Relaxed point defects in Ag2HgGeTe2S2 (C2)

Each is one defect in a periodic cell, named by the atoms that it adds and removes. Nearby atoms may have rearranged, and its site needn't be the most stable one. Unless it was free, the lattice is the bulk crystal's, which may come from another functional.

Sb in place of one Te atom (Ag12Ge6Hg6S12SbTe11, charge -1), relaxed in r2SCAN+rVV10:
48
Lattice="4.1327 -8.8929 5.4029 4.1327 8.8929 5.4029 -5.0205 0 10.7058" pbc="T T T"
S 0.511 -1.536 1.867
Ag 1.673 3.146 3.572
Ag 1.696 -2.723 3.709
Sb -0.051 1.207 4.491
Hg 4.108 -6.328 5.439
Hg 4.08 -0.362 5.41
Hg 4.128 5.517 5.426
Te 1.847 4.132 6.23
Te 1.811 -1.693 6.286
Ag -0.138 0.288 7.041
S 4.653 -4.405 7.237
S -2.009 -1.475 7.266
S 4.636 1.502 7.307
Ge 2.844 -3.339 8.045
Ge 2.858 2.611 8.099
Ge 2.93 8.52 8.178
S 1.109 -4.472 8.87
S 1.097 1.478 8.886
Ag -0.768 -2.77 9
Ag -0.833 3.16 8.997
Ag 5.802 0.18 9.062
Te -2.777 1.217 9.844
Te 3.88 -1.763 9.878
Te 3.874 4.21 9.905
Hg 1.594 5.601 10.715
Hg 1.809 -6.522 10.752
Hg 1.64 -0.396 10.781
Te -0.652 -1.741 11.606
Te -0.632 4.169 11.597
Te 6.014 1.138 11.675
Ag 4.025 -2.85 12.445
Ag -2.612 0.173 12.436
Ag 4.146 3.128 12.463
S 2.079 -4.464 12.648
S 2.185 1.481 12.657
Ge 0.346 -3.32 13.444
Ge 0.408 2.602 13.423
Ge 0.333 8.523 13.431
S -1.434 -4.43 14.226
S 5.208 -1.524 14.195
S -1.382 1.499 14.172
Ag 3.364 0.214 14.461
Te 1.341 -1.69 15.238
Te 1.392 4.196 15.248
Te 3.504 1.249 17.031
Ag 1.577 -2.759 17.791
Ag 1.555 3.162 17.84
S 2.706 -1.507 19.616

Sb in place of one Te atom (Ag12Ge6Hg6S12SbTe11, charge +1), loosely relaxed in r2SCAN+rVV10:
48
Lattice="4.1327 -8.8929 5.4029 4.1327 8.8929 5.4029 -5.0205 0 10.7058" pbc="T T T"
S 0.519 -1.479 1.888
Ag 1.644 -2.797 3.644
Ag 1.642 3.14 3.743
Sb -0.049 1.135 4.718
Te 1.908 -1.788 6.222
Te 1.892 4.233 6.269
S -2.028 -1.503 7.176
Ag -0.051 -0.037 7.266
S 4.663 1.492 7.282
S 4.543 -4.61 7.368
Ge 2.855 -3.331 8.146
Ge 2.894 2.604 8.062
Ge 2.949 8.621 8.13
S 1.099 1.501 8.829
S 1.053 -4.41 8.902
Ag -0.849 -2.685 9.001
Ag -0.879 3.127 8.976
Ag 5.846 0.216 9.056
Te -2.756 1.167 9.849
Te 3.923 -1.727 9.903
Te 3.872 4.155 9.912
Hg 1.563 5.561 10.566
Hg 1.814 -6.373 10.708
Hg 1.685 -0.339 10.783
Te -0.606 -1.671 11.616
Te -0.622 4.15 11.565
Te 6.007 1.221 11.657
Ag 4.032 -2.761 12.509
Ag -2.601 0.185 12.509
Ag 4.129 3.151 12.514
S 2.129 -4.412 12.643
S 2.197 1.489 12.694
Ge 0.369 -3.293 13.417
Ge 0.423 2.642 13.414
Ge 0.345 8.552 13.381
S -1.421 -4.416 14.171
S 5.244 -1.408 14.209
S -1.378 1.546 14.203
Ag 3.191 0.112 14.508
Te 1.395 4.241 15.25
Te 1.356 -1.834 15.375
Hg -0.942 -6.355 15.923
Hg -0.881 -0.33 16.072
Hg -0.868 5.616 16.062
Te 3.558 1.303 16.98
Ag 1.564 3.127 17.818
Ag 1.461 -3.044 17.958
S 2.696 -1.495 19.514

Sb in place of one Te atom (Ag12Ge6Hg6S12SbTe11, atomic moments summing to 0.6 μB), relaxed in r2SCAN+rVV10:
48
Lattice="4.1327 -8.8929 5.4029 4.1327 8.8929 5.4029 -5.0205 0 10.7058" pbc="T T T"
S 0.512 -1.493 1.863
Ag 1.662 -2.751 3.658
Ag 1.643 3.14 3.699
Sb -0.064 1.131 4.621
Te 1.878 -1.75 6.245
Te 1.875 4.217 6.253
S -2.034 -1.489 7.206
Ag -0.075 0.066 7.219
S 4.596 -4.518 7.325
S 4.649 1.508 7.285
Ge 2.851 -3.333 8.103
Ge 2.879 2.624 8.07
Ge 2.924 8.577 8.118
S 1.084 -4.442 8.885
S 1.098 1.515 8.857
Ag -0.813 -2.739 8.979
Ag 5.809 0.197 9.049
Ag -0.848 3.175 8.989
Te -2.763 1.209 9.83
Te 3.888 -1.736 9.892
Te 3.867 4.197 9.903
Hg 1.563 5.582 10.618
Hg 1.804 -6.442 10.73
Hg 1.645 -0.359 10.785
Te -0.64 -1.715 11.597
Te -0.644 4.181 11.582
Te 6.002 1.203 11.651
Ag -2.6 0.18 12.445
Ag 4.017 -2.799 12.483
Ag 4.125 3.154 12.483
S 2.098 -4.434 12.635
S 2.174 1.497 12.658
Ge 0.353 -3.303 13.424
Ge 0.395 2.629 13.404
Ge 0.333 8.552 13.395
S -1.433 -4.415 14.197
S 5.218 -1.447 14.195
S -1.396 1.52 14.175
Ag 3.257 0.177 14.472
Te 1.39 4.21 15.231
Te 1.351 -1.762 15.293
Hg -0.927 -6.328 16.021
Hg -0.9 -0.326 16.079
Hg -0.869 5.58 16.082
Te 3.52 1.291 16.998
Ag 1.557 3.164 17.824
Ag 1.492 -2.878 17.878
S 2.7 -1.485 19.567

In in place of one Ge atom (Ag12Ge5Hg6InS12Te12, charge -1), relaxed in r2SCAN+rVV10:
48
Lattice="4.1327 -8.8929 5.4029 4.1327 8.8929 5.4029 -5.0205 0 10.7058" pbc="T T T"
S 0.489 -1.464 1.868
Ag 1.727 -2.808 3.561
Ag 1.746 3.078 3.719
Te -0.359 1.326 4.504
Hg 4.04 5.52 5.416
Te 1.822 -1.713 6.114
Te 1.815 4.126 6.297
Ag -0.054 0.205 7.016
S -1.985 -1.476 7.238
S 4.911 -4.479 7.292
S 4.645 1.44 7.298
In 2.871 -3.391 8.091
Ge 2.872 2.548 8.087
Ge 2.878 8.572 8.083
S 0.839 -4.502 8.871
S 1.097 1.436 8.858
Ag -0.768 3.188 8.988
Ag -0.924 -2.707 9.091
Ag 5.821 0.201 9.119
Te -2.665 1.176 9.81
Te 3.933 4.149 9.856
Te 3.917 -1.691 10.046
Hg 1.403 -6.277 10.644
Hg 1.592 -0.439 10.781
Hg 1.715 5.525 10.778
Te 6.116 1.304 11.642
Te -0.582 4.189 11.582
Te -0.691 -1.751 11.668
Ag -2.627 0.218 12.436
Ag 4.033 3.067 12.418
S 2.108 -4.488 12.621
Ag 4.049 -2.818 12.58
S 2.112 1.456 12.659
Ge 0.365 -3.361 13.437
Ge 0.364 2.604 13.438
Ge 0.365 8.509 13.44
S -1.375 -4.497 14.238
S -1.378 1.442 14.202
S 5.27 -1.473 14.285
Ag 3.385 0.226 14.404
Te 1.416 -1.727 15.188
Te 1.311 4.199 15.287
Hg -0.87 -0.45 16.115
Hg -0.669 -6.274 16.253
Te 3.398 1.147 17.044
Ag 1.665 -2.697 17.751
Ag 1.522 3.159 17.869
S 2.721 -1.492 19.628

In in place of one Ge atom (Ag12Ge5Hg6InS12Te12, charge +1), loosely relaxed in r2SCAN+rVV10:
48
Lattice="4.1327 -8.8929 5.4029 4.1327 8.8929 5.4029 -5.0205 0 10.7058" pbc="T T T"
S 0.558 -1.468 1.87
Ag 1.642 -2.993 3.504
Ag 1.656 3.075 3.776
Te -0.338 1.251 4.531
Te 1.854 -1.712 5.994
Te 1.902 4.203 6.275
Ag -0.061 0.038 7.03
S -2.036 -1.517 7.243
S 4.884 -4.487 7.343
S 4.604 1.357 7.259
Ge 2.87 2.549 8.04
Ge 2.92 8.534 8.046
In 2.909 -3.244 8.091
S 0.889 -4.429 8.835
S 1.062 1.444 8.766
Ag -0.741 3.255 8.921
Ag -1.037 -2.812 9.067
Ag 5.744 0.341 9.193
Te -2.639 1.234 9.774
Te 3.92 4.039 9.916
Te 3.977 -1.646 10.145
Hg 1.428 -6.291 10.52
Hg 1.609 -0.359 10.698
Hg 1.696 5.532 10.664
Te -0.653 -1.7 11.592
Te -0.559 4.192 11.566
Te 6.18 1.366 11.696
Ag -2.595 0.235 12.371
S 2.116 -4.482 12.551
Ag 4.008 3.027 12.553
Ag 4.047 -2.928 12.679
S 2.108 1.425 12.686
Ge 0.387 -3.316 13.353
Ge 0.383 2.627 13.433
Ge 0.368 8.558 13.428
S -1.337 -4.473 14.194
S -1.409 1.5 14.159
S 5.272 -1.444 14.257
Ag 3.305 0.191 14.473
Te 1.43 -1.825 15.242
Te 1.339 4.096 15.406
Hg -0.88 -0.436 15.865
Hg -0.906 5.621 16.021
Hg -0.613 -6.246 16.225
Te 3.436 1.223 17.035
Ag 1.679 -2.792 17.869
Ag 1.416 3.014 18.121
S 2.686 -1.392 19.619

In in place of one Ge atom (Ag12Ge5Hg6InS12Te12, atomic moments summing to 0.7 μB), relaxed in r2SCAN+rVV10:
48
Lattice="4.1327 -8.8929 5.4029 4.1327 8.8929 5.4029 -5.0205 0 10.7058" pbc="T T T"
S 0.538 -1.463 1.865
Ag 1.667 -2.941 3.516
Ag 1.672 3.064 3.767
Te -0.351 1.263 4.53
Te 1.844 -1.723 6.031
Te 1.88 4.185 6.28
Ag -0.052 0.078 7.04
S -2.017 -1.516 7.246
S 4.904 -4.476 7.333
S 4.598 1.367 7.264
In 2.894 -3.302 8.088
Ge 2.869 2.544 8.052
Ge 2.908 8.553 8.051
S 1.066 1.45 8.798
S 0.868 -4.45 8.853
Ag -0.74 3.263 8.937
Ag -1.019 -2.78 9.105
Ag 5.781 0.293 9.159
Te -2.635 1.217 9.77
Te 3.92 4.079 9.886
Te 3.945 -1.656 10.105
Hg 1.413 -6.292 10.544
Hg 1.595 -0.385 10.726
Hg 1.701 5.535 10.701
Te -0.667 -1.709 11.636
Te -0.573 4.197 11.572
Te 6.179 1.357 11.667
Ag -2.624 0.251 12.38
Ag 4.036 3.037 12.495
S 2.107 -4.484 12.558
Ag 4.044 -2.892 12.638
S 2.111 1.442 12.667
Ge 0.378 -3.34 13.382
Ge 0.377 2.617 13.427
Ge 0.37 8.54 13.428
S -1.348 -4.488 14.215
S -1.399 1.478 14.165
S 5.274 -1.452 14.255
Ag 3.342 0.208 14.436
Te 1.435 -1.789 15.204
Te 1.337 4.102 15.371
Hg -0.882 -0.459 15.925
Hg -0.916 5.583 16.052
Hg -0.602 -6.242 16.241
Te 3.421 1.188 17.034
Ag 1.676 -2.734 17.82
Ag 1.446 3.037 18.048
S 2.706 -1.425 19.631

B in place of one Ge atom (Ag12BGe5Hg6S12Te12, charge -1), loosely relaxed in r2SCAN+rVV10:
48
Lattice="4.1327 -8.8929 5.4029 4.1327 8.8929 5.4029 -5.0205 0 10.7058" pbc="T T T"
S 0.549 -1.505 1.967
Ag 1.615 3.144 3.634
Ag 1.708 -2.757 3.808
Te -0.229 1.151 4.538
Hg 4.07 -6.166 5.548
Hg 4.032 -0.437 5.472
Te 1.91 4.21 6.22
Te 1.958 -1.98 6.459
Ag 0.074 0.024 7.091
S -1.995 -1.476 7.296
S 4.656 1.497 7.317
S 4.397 -4.332 7.438
B 2.876 -3.443 8.078
Ge 2.875 2.629 8.083
Ge 2.875 8.515 8.082
S 1.361 -4.339 8.725
S 1.096 1.49 8.837
Ag -0.674 -2.83 8.972
Ag 5.691 0.022 9.048
Ag -0.829 3.137 9.068
Te 3.793 -1.965 9.693
Te -2.842 1.286 9.898
Te 3.837 4.225 9.937
Hg 1.684 -6.166 10.639
Hg 1.724 -0.433 10.71
Hg 1.559 5.606 10.774
Te -0.616 -1.756 11.577
Te 5.984 1.135 11.612
Te -0.692 4.198 11.646
Ag 4.057 -2.755 12.34
Ag -2.539 0.164 12.429
Ag 4.167 3.143 12.51
S 2.144 1.497 12.627
S 2.152 -4.435 12.686
Ge 0.364 -3.31 13.436
Ge 0.364 2.599 13.434
Ge 0.366 8.578 13.434
S -1.416 -4.443 14.182
S 5.204 -1.51 14.194
S -1.411 1.483 14.23
Ag 3.286 0.174 14.413
Te 1.411 4.207 15.219
Te 1.349 -1.739 15.281
Hg -0.832 5.606 16.115
Te 3.57 1.269 16.959
Ag 1.578 3.128 17.793
Ag 1.409 -2.82 17.882
S 2.734 -1.483 19.568

B in place of one Ge atom (Ag12BGe5Hg6S12Te12, charge +1), loosely relaxed in r2SCAN+rVV10:
48
Lattice="4.1327 -8.8929 5.4029 4.1327 8.8929 5.4029 -5.0205 0 10.7058" pbc="T T T"
S 0.557 -1.532 1.991
Ag 1.657 3.09 3.463
Ag 1.6 -2.808 3.866
Te -0.218 1.181 4.522
Hg 4.048 -6.16 5.487
Hg 4.07 -0.409 5.485
Te 1.929 4.167 6.131
Te 1.988 -1.952 6.476
Ag 0.076 0.063 7.078
S -1.958 -1.468 7.338
S 4.383 -4.316 7.431
S 4.652 1.496 7.385
B 2.878 -3.421 8.091
Ge 2.885 2.691 8.105
Ge 2.884 8.511 8.095
S 1.364 -4.309 8.746
S 1.12 1.491 8.817
Ag -0.714 -2.889 9.03
Ag -0.843 3.049 8.976
Ag 5.7 0.036 9.094
Te 3.776 -1.962 9.712
Te -2.849 1.273 9.925
Te 3.841 4.174 10.078
Hg 1.713 -6.156 10.683
Hg 1.707 -0.422 10.718
Hg 1.583 5.674 10.815
Te -0.613 -1.728 11.585
Te 5.991 1.156 11.65
Te -0.643 4.151 11.576
Ag 4.162 -2.821 12.328
Ag -2.561 0.152 12.467
S 2.166 -4.394 12.705
S 2.152 1.48 12.675
Ag 4.137 3.053 12.714
Ge 0.375 8.572 13.446
Ge 0.375 -3.269 13.456
Ge 0.379 2.637 13.451
S -1.424 -4.394 14.187
S 5.206 -1.524 14.196
S -1.402 1.487 14.218
Ag 3.294 0.159 14.444
Te 1.364 -1.731 15.337
Te 1.405 4.171 15.304
Hg -0.838 5.661 16.08
Te 3.596 1.278 16.979
Ag 1.474 -2.955 17.876
Ag 1.59 3.064 17.893
S 2.715 -1.486 19.542

B in place of one Ge atom (Ag12BGe5Hg6S12Te12, atomic moments summing to 0.7 μB), loosely relaxed in r2SCAN+rVV10:
48
Lattice="4.1327 -8.8929 5.4029 4.1327 8.8929 5.4029 -5.0205 0 10.7058" pbc="T T T"
S 0.552 -1.513 1.976
Ag 1.612 3.085 3.552
Ag 1.654 -2.796 3.823
Te -0.235 1.149 4.538
Hg 4.066 -6.164 5.526
Hg 4.055 -0.412 5.467
Te 1.922 4.197 6.15
Te 1.985 -1.967 6.455
Ag 0.08 0.02 7.101
S -1.988 -1.472 7.311
S 4.648 1.509 7.344
S 4.396 -4.323 7.438
B 2.876 -3.436 8.076
Ge 2.873 2.675 8.084
Ge 2.874 8.513 8.082
S 1.364 -4.33 8.722
S 1.101 1.503 8.816
Ag -0.679 -2.852 8.98
Ag 5.688 0.024 9.045
Ag -0.841 3.11 9.026
Te 3.769 -1.954 9.691
Te -2.841 1.284 9.903
Te 3.825 4.206 10.008
Hg 1.694 -6.161 10.66
Hg 1.701 -0.415 10.711
Hg 1.55 5.643 10.789
Te -0.623 -1.746 11.568
Te 5.988 1.138 11.615
Te -0.688 4.189 11.618
Ag 4.112 -2.789 12.318
Ag -2.546 0.161 12.439
S 2.139 1.492 12.635
Ag 4.157 3.082 12.598
S 2.155 -4.409 12.685
Ge 0.365 -3.285 13.439
Ge 0.363 2.62 13.433
Ge 0.367 8.583 13.434
S -1.417 -4.423 14.182
S 5.197 -1.517 14.182
S -1.41 1.482 14.221
Ag 3.29 0.175 14.409
Te 1.413 4.192 15.245
Te 1.357 -1.725 15.293
Hg -0.822 5.641 16.095
Te 3.575 1.273 16.957
Ag 1.586 3.103 17.83
Ag 1.42 -2.845 17.875
S 2.725 -1.477 19.556

Bi in place of one Ge atom (Ag12BiGe5Hg6S12Te12, charge +1), loosely relaxed in r2SCAN+rVV10:
48
Lattice="4.1327 -8.8929 5.4029 4.1327 8.8929 5.4029 -5.0205 0 10.7058" pbc="T T T"
S 0.44 -1.495 1.811
Ag 1.775 -2.612 3.584
Ag 1.783 3.289 3.634
Te -0.246 1.309 4.381
Hg 4.021 -0.4 5.308
Hg 3.95 5.491 5.414
Te 1.704 -1.645 6.17
Te 1.705 4.134 6.272
Ag -0.177 0.373 6.987
S 4.698 -4.637 7.12
S 4.552 1.449 7.217
S -1.912 -1.497 7.301
Ge 2.832 2.588 8.063
Ge 2.862 8.437 8.182
Bi 2.994 -3.158 8.313
S 0.951 -4.637 8.826
Ag 6.233 0.552 8.846
S 1.098 1.439 8.866
Ag -0.901 -2.943 9.048
Ag -0.909 3.003 8.971
Te 3.993 4.186 9.761
Te -2.822 1.136 9.883
Te 4.328 -1.097 10.377
Hg 1.597 -6.327 10.779
Hg 1.724 -0.242 10.894
Hg 1.814 5.428 10.923
Te -0.501 -1.748 11.537
Te -0.53 4.117 11.55
Te 5.827 1.065 11.733
Ag 3.954 3.229 12.314
Ag -2.508 -0.008 12.44
Ag 4.021 -2.71 12.618
S 2.171 -4.434 12.66
S 2.164 1.521 12.817
Ge 0.383 -3.328 13.427
Ge 0.386 8.436 13.431
Ge 0.334 2.606 13.49
S -1.453 -4.411 14.133
S -1.47 1.473 14.155
S 5.293 -1.573 14.444
Ag 3.313 0.015 14.433
Te 1.303 -1.76 15.297
Te 1.243 4.193 15.352
Hg -1.017 -6.39 15.91
Te 3.514 1.133 17.013
Ag 1.632 -2.981 17.8
Ag 1.573 2.99 17.868
S 2.686 -1.525 19.553

Bi in place of one Ge atom (Ag12BiGe5Hg6S12Te12, charge -1), loosely relaxed in r2SCAN+rVV10:
48
Lattice="4.1327 -8.8929 5.4029 4.1327 8.8929 5.4029 -5.0205 0 10.7058" pbc="T T T"
S 0.492 -1.456 1.883
Ag 1.778 -2.695 3.622
Ag 1.781 3.132 3.734
Te -0.372 1.398 4.497
Hg 4.161 -0.525 5.441
Hg 3.969 5.484 5.435
Te 1.863 -1.811 6.247
Te 1.75 4.117 6.343
Ag 0.001 0.213 6.962
S 5.334 -4.504 7.11
S -1.978 -1.433 7.173
S 4.642 1.402 7.291
Bi 2.899 -3.863 8.118
Ge 2.886 2.526 8.084
Ge 2.894 8.608 8.071
S 1.111 1.414 8.855
S 0.436 -4.545 9.017
Ag -0.76 3.191 8.999
Ag -1.132 -2.582 9.141
Ag 5.803 0.175 9.133
Te -2.606 1.133 9.802
Te 4.031 4.131 9.807
Te 3.901 -1.783 9.962
Hg 1.32 -6.298 10.636
Hg 1.589 -0.5 10.717
Hg 1.827 5.475 10.782
Te 6.164 1.358 11.615
Te -0.485 4.214 11.566
Te -0.686 -1.727 11.698
Ag 4.03 3.08 12.39
Ag -2.63 0.232 12.471
S 2.123 -4.503 12.61
Ag 4.017 -2.734 12.569
S 2.109 1.435 12.619
Ge 0.372 -3.391 13.422
Ge 0.372 2.58 13.437
Ge 0.377 8.523 13.434
S -1.382 -4.493 14.236
S -1.369 1.429 14.233
S 5.311 -1.458 14.28
Ag 3.448 0.254 14.335
Te 1.429 -1.683 15.108
Te 1.237 4.2 15.317
Hg -0.581 -6.275 16.234
Te 3.347 1.092 17.04
Ag 1.865 -2.524 17.658
Ag 1.53 3.136 17.873
S 2.751 -1.473 19.672

Bi in place of one Ge atom (Ag12BiGe5Hg6S12Te12, atomic moments summing to 0.7 μB), loosely relaxed in r2SCAN+rVV10:
48
Lattice="4.1327 -8.8929 5.4029 4.1327 8.8929 5.4029 -5.0205 0 10.7058" pbc="T T T"
S 0.502 -1.484 1.858
Ag 1.748 -2.778 3.594
Ag 1.799 3.132 3.72
Te -0.331 1.349 4.45
Hg 4.042 5.497 5.421
Te 1.787 -1.59 6.099
Te 1.814 4.113 6.308
Ag -0.129 0.325 6.994
S 5.134 -4.544 7.161
S -1.965 -1.467 7.208
S 4.654 1.421 7.297
Bi 2.869 -3.525 8.066
Ge 2.889 2.535 8.087
Ge 2.891 8.534 8.078
S 1.112 1.427 8.856
S 0.63 -4.575 8.992
Ag -0.771 3.161 8.97
Ag -1.069 -2.702 9.117
Ag 5.903 0.265 9.121
Te -2.645 1.145 9.801
Te 3.972 4.139 9.842
Te 3.968 -1.608 10.064
Hg 1.433 -6.357 10.723
Hg 1.575 -0.428 10.782
Hg 1.755 5.5 10.778
Te -0.537 4.168 11.562
Te -0.675 -1.753 11.672
Te 6.113 1.301 11.666
Ag -2.62 0.202 12.437
Ag 4.026 3.094 12.412
S 2.125 -4.493 12.61
Ag 4.056 -2.816 12.567
S 2.131 1.443 12.648
Ge 0.373 -3.379 13.429
Ge 0.376 2.578 13.429
Ge 0.379 8.492 13.437
S -1.381 -4.489 14.246
S -1.378 1.431 14.191
S 5.288 -1.494 14.293
Ag 3.415 0.215 14.374
Te 1.419 -1.724 15.158
Te 1.296 4.144 15.314
Hg -0.833 -0.433 16.09
Hg -0.681 -6.344 16.167
Te 3.396 1.101 17.041
Ag 1.795 -2.658 17.705
Ag 1.559 3.105 17.905
S 2.74 -1.5 19.648

P in place of one S atom (Ag12Ge6Hg6PS11Te12, charge -1), relaxed in r2SCAN+rVV10:
48
Lattice="4.1327 -8.8929 5.4029 4.1327 8.8929 5.4029 -5.0205 0 10.7058" pbc="T T T"
S 0.517 -1.515 1.928
Ag 1.76 -2.804 3.669
Ag 1.663 3.034 3.68
Te -0.303 1.168 4.542
Hg 4.111 5.548 5.416
Hg 4.276 -6.102 5.775
Te 1.888 -1.805 6.282
Te 1.87 4.119 6.25
Ag -0.022 0.121 7.115
S -2.009 -1.489 7.234
S 4.628 1.463 7.3
P 4.862 -4.388 7.425
Ge 2.934 -3.421 8.102
Ge 2.873 2.597 8.108
Ge 2.861 8.504 8.079
S 1.059 -4.438 8.855
S 1.074 1.502 8.863
Ag -0.843 -2.753 9.019
Ag 5.823 0.146 9.04
Ag -0.867 3.161 9.041
Te 3.828 -1.713 9.909
Te -2.807 1.234 9.85
Te 3.907 4.178 9.913
Hg 1.56 -6.292 10.71
Hg 1.57 -0.373 10.763
Hg 1.628 5.517 10.757
Te -0.693 -1.752 11.601
Te 6.081 1.183 11.611
Te -0.655 4.214 11.608
Ag 4.086 -2.828 12.436
Ag -2.614 0.199 12.421
Ag 4.153 3.062 12.477
S 2.13 -4.466 12.622
S 2.121 1.516 12.619
Ge 0.354 -3.34 13.399
Ge 0.341 2.612 13.42
Ge 0.362 8.531 13.44
S -1.377 -4.487 14.182
S 5.215 -1.519 14.233
S -1.387 1.429 14.209
Ag 3.381 0.263 14.365
Te 1.411 -1.692 15.137
Te 1.359 4.187 15.244
Hg -0.874 -0.463 16.122
Te 3.457 1.179 16.995
Ag 1.497 -2.645 17.727
Ag 1.535 3.135 17.826
S 2.728 -1.515 19.574

P in place of one S atom (Ag12Ge6Hg6PS11Te12, charge +1), loosely relaxed in r2SCAN+rVV10:
48
Lattice="4.1327 -8.8929 5.4029 4.1327 8.8929 5.4029 -5.0205 0 10.7058" pbc="T T T"
S 0.528 -1.357 1.878
Ag 1.606 -2.876 3.501
Ag 2.284 3.565 3.858
Te -0.228 1.852 4.005
Hg 4.114 -6.356 5.386
Hg 4.094 5.645 5.382
Hg 4.143 -0.334 5.479
Te 1.939 -1.914 6.167
Te 1.837 4.338 6.433
S -1.94 -1.397 7.109
S 4.68 1.559 7.243
Ag 0.21 -0.246 7.523
P 4.422 -5.103 7.666
Ge 2.848 8.717 7.861
Ge 2.748 -3.488 8.149
Ge 2.913 2.639 8.084
S 0.837 -4.379 8.846
Ag 5.802 -0.053 8.76
S 1.146 1.522 8.886
Ag -0.838 3.128 8.977
Ag -0.941 -2.532 9.083
Te -2.77 1.197 9.806
Te 3.88 -1.867 9.865
Te 3.907 4.165 9.943
Hg 1.563 -6.113 10.733
Hg 1.651 5.583 10.692
Hg 1.685 -0.389 10.779
Te 5.877 1.097 11.327
Te -0.545 4.099 11.588
Te -0.61 -1.675 11.707
Ag -2.546 0.281 12.442
Ag 4.152 2.998 12.478
Ag 4.007 -2.509 12.646
S 2.193 -4.342 12.674
S 2.206 1.379 12.754
Ge 0.39 8.53 13.363
Ge 0.357 -3.335 13.477
Ge 0.464 2.579 13.465
S -1.412 -4.477 14.208
S -1.332 1.487 14.242
S 5.356 -1.27 14.343
Ag 3.102 -0.048 14.573
Te 1.37 4.293 15.239
Te 1.309 -1.98 15.533
Te 3.546 1.271 16.98
Ag 1.614 3.207 17.754
Ag 1.305 -3.38 17.985
S 2.751 -1.596 19.384

P in place of one S atom (Ag12Ge6Hg6PS11Te12, atomic moments summing to 0.7 μB), relaxed in r2SCAN+rVV10:
48
Lattice="4.1327 -8.8929 5.4029 4.1327 8.8929 5.4029 -5.0205 0 10.7058" pbc="T T T"
S 0.522 -1.465 1.926
Ag 1.699 -2.837 3.627
Ag 1.744 3.175 3.664
Te -0.265 1.296 4.462
Hg 4.123 -0.373 5.418
Hg 4.149 5.574 5.439
Hg 4.185 -6.199 5.61
Te 1.869 -1.779 6.226
Te 1.884 4.187 6.279
Ag 0 0.189 7.012
S -1.964 -1.433 7.213
S 4.654 1.478 7.299
P 4.708 -4.507 7.351
Ge 2.862 -3.371 8.068
Ge 2.885 2.599 8.092
Ge 2.862 8.558 8.053
S 1.02 -4.421 8.819
S 1.099 1.477 8.832
Ag -0.852 -2.713 9.014
Ag 5.796 0.071 9.001
Ag -0.85 3.119 8.99
Te -2.799 1.232 9.847
Te 3.84 -1.773 9.907
Te 3.918 4.146 9.921
Hg 1.579 -6.229 10.708
Hg 1.597 -0.375 10.734
Hg 1.681 5.576 10.75
Te -0.66 -1.729 11.628
Te 6.007 1.156 11.57
Te -0.566 4.152 11.567
Ag -2.576 0.209 12.424
Ag 4.083 -2.775 12.519
Ag 4.105 3.029 12.494
S 2.143 -4.423 12.649
S 2.14 1.43 12.688
Ge 0.35 -3.33 13.426
Ge 0.39 2.602 13.435
Ge 0.384 8.555 13.411
S -1.399 -4.478 14.174
S -1.387 1.477 14.21
S 5.241 -1.458 14.278
Ag 3.208 0.101 14.489
Te 1.381 4.211 15.237
Te 1.352 -1.848 15.368
Te 3.491 1.242 17
Ag 1.531 3.163 17.81
Ag 1.547 -2.979 17.976
S 2.761 -1.507 19.567

As in place of one S atom (Ag12AsGe6Hg6S11Te12, charge -1), loosely relaxed in r2SCAN+rVV10:
48
Lattice="4.1327 -8.8929 5.4029 4.1327 8.8929 5.4029 -5.0205 0 10.7058" pbc="T T T"
S 0.516 -1.523 1.938
Ag 1.759 -2.837 3.668
Ag 1.696 2.912 3.701
Te -0.34 1.156 4.557
Hg 4.116 5.53 5.424
Hg 4.324 -6.164 5.748
Te 1.873 4.106 6.237
Te 1.899 -1.799 6.275
Ag -0.011 0.083 7.134
S -2.022 -1.502 7.209
S 4.626 1.468 7.315
As 4.945 -4.362 7.412
Ge 2.896 -3.415 8.124
Ge 2.863 2.599 8.115
Ge 2.856 8.488 8.08
S 1.019 -4.427 8.87
S 1.044 1.528 8.857
Ag -0.871 -2.731 9.02
Ag 5.79 0.11 9.045
Ag -0.857 3.242 9.052
Te -2.745 1.214 9.826
Te 3.766 -1.699 9.935
Te 3.88 4.187 9.921
Hg 1.511 -6.315 10.697
Hg 1.509 -0.341 10.776
Hg 1.585 5.496 10.755
Te -0.731 -1.758 11.607
Te 6.101 1.178 11.606
Te -0.695 4.226 11.642
Ag 4.094 -2.868 12.432
Ag -2.653 0.227 12.43
Ag 4.196 3.053 12.471
S 2.112 -4.481 12.598
S 2.121 1.548 12.594
Ge 0.353 -3.341 13.384
Ge 0.337 2.61 13.426
Ge 0.371 8.53 13.439
S -1.361 -4.491 14.199
S 5.199 -1.52 14.224
S -1.342 1.371 14.221
Ag 3.459 0.357 14.325
Te 1.456 -1.658 15.061
Te 1.363 4.177 15.252
Hg -0.813 -0.507 16.17
Te 3.423 1.159 17.004
Ag 1.562 -2.461 17.658
Ag 1.526 3.151 17.851
S 2.745 -1.501 19.61
